Relaxed structures: Im-3m V(110) on Pn-3m Cu2O(110)

4 cells of V(110) on 1 of Cu2O(110), with [1-10] along [001]; the film is strained by +0.6% and +0.6% in the plane and −0.9% along its normal. The learned potential PET-MAD placed the film on the substrate, for up to three pairs of terminations. DFT then relaxed up to 6 Å on each side of the interface, with the rest of the substrate held and the rest of the film rigid, and the same atoms of each slab alone.

The interface (Cu32O16V24), relaxed in r2SCAN+rVV10:
72
Lattice="4.2398 0 0 0 5.996 0 0 0 48" pbc="T T F"
Cu 1.817 3.002 7.097
O 0.049 3.002 7.75
O 2.245 0.005 7.779
Cu 3.363 1.411 7.908
Cu 3.365 4.595 7.912
Cu 1.143 0.005 9.226
Cu 0.923 2.997 9.413
O 0.05 0.005 10.726
Cu 3.24 1.518 10.769
O 2.153 3.004 10.793
Cu 3.244 4.486 10.764
Cu 1.06 0 12.248
Cu 1.06 2.998 12.248
O 2.12 0 13.747
Cu 3.18 1.499 13.747
O 0 2.998 13.747
Cu 3.18 4.497 13.747
Cu 1.06 0 15.246
Cu 1.06 2.998 15.246
O 0 0 16.745
Cu 3.18 1.499 16.745
O 2.12 2.998 16.745
Cu 3.18 4.497 16.745
Cu 1.06 0 18.244
Cu 1.06 2.998 18.244
O 2.12 0 19.743
Cu 3.18 1.499 19.743
O 0 2.998 19.743
Cu 3.18 4.497 19.743
Cu 1.06 0 21.242
Cu 1.06 2.998 21.242
O 0 0 22.741
Cu 3.18 1.499 22.741
O 2.12 2.998 22.741
Cu 3.18 4.497 22.741
Cu 1.06 0 24.24
Cu 1.06 2.998 24.24
O 2.441 5.958 25.422
Cu 3.382 1.535 25.709
O 0.117 3.119 25.794
Cu 3.367 4.628 26.64
Cu 1.097 0.367 26.797
Cu 1.492 2.817 27.119
Cu 3.247 0.7 28.227
Cu 1.761 4.838 28.467
Cu 3.37 3.128 28.614
O 0.328 1.792 29.645
O 0.344 4.76 29.712
V 1.103 0.304 30.775
V 1.125 3.274 30.785
V 3.188 1.763 30.916
V 3.176 4.808 30.91
V 3.26 0.3 32.917
V 1.154 1.796 32.925
V 3.265 3.297 32.907
V 1.156 4.797 32.919
V 1.182 0.308 34.984
V 3.295 1.81 34.961
V 1.177 3.308 34.979
V 3.297 4.805 34.963
V 3.297 0.31 37.037
V 1.178 1.809 37.037
V 3.297 3.308 37.037
V 1.178 4.807 37.037
V 1.18 0.304 39.158
V 3.3 1.803 39.158
V 1.18 3.302 39.158
V 3.3 4.801 39.158
V 3.303 0.301 41.102
V 1.183 1.8 41.102
V 3.303 3.299 41.102
V 1.183 4.798 41.102

The strained slab of Im-3m V(110) alone (V24), relaxed in r2SCAN+rVV10:
24
Lattice="4.2398 0 0 0 5.996 0 0 0 24" pbc="T T F"
V 1.581 0.399 6.951
V 3.7 1.898 6.951
V 1.581 3.397 6.951
V 3.7 4.896 6.951
V 3.7 0.4 8.909
V 1.581 1.899 8.909
V 3.7 3.398 8.909
V 1.581 4.897 8.909
V 1.58 0.401 10.981
V 3.7 1.9 10.981
V 1.58 3.399 10.981
V 3.7 4.898 10.981
V 3.7 0.401 13.031
V 1.58 1.9 13.031
V 3.7 3.399 13.031
V 1.58 4.898 13.031
V 1.582 0.395 15.152
V 3.702 1.894 15.152
V 1.582 3.393 15.152
V 3.702 4.892 15.152
V 3.705 0.392 17.096
V 1.585 1.891 17.096
V 3.705 3.39 17.096
V 1.585 4.889 17.096
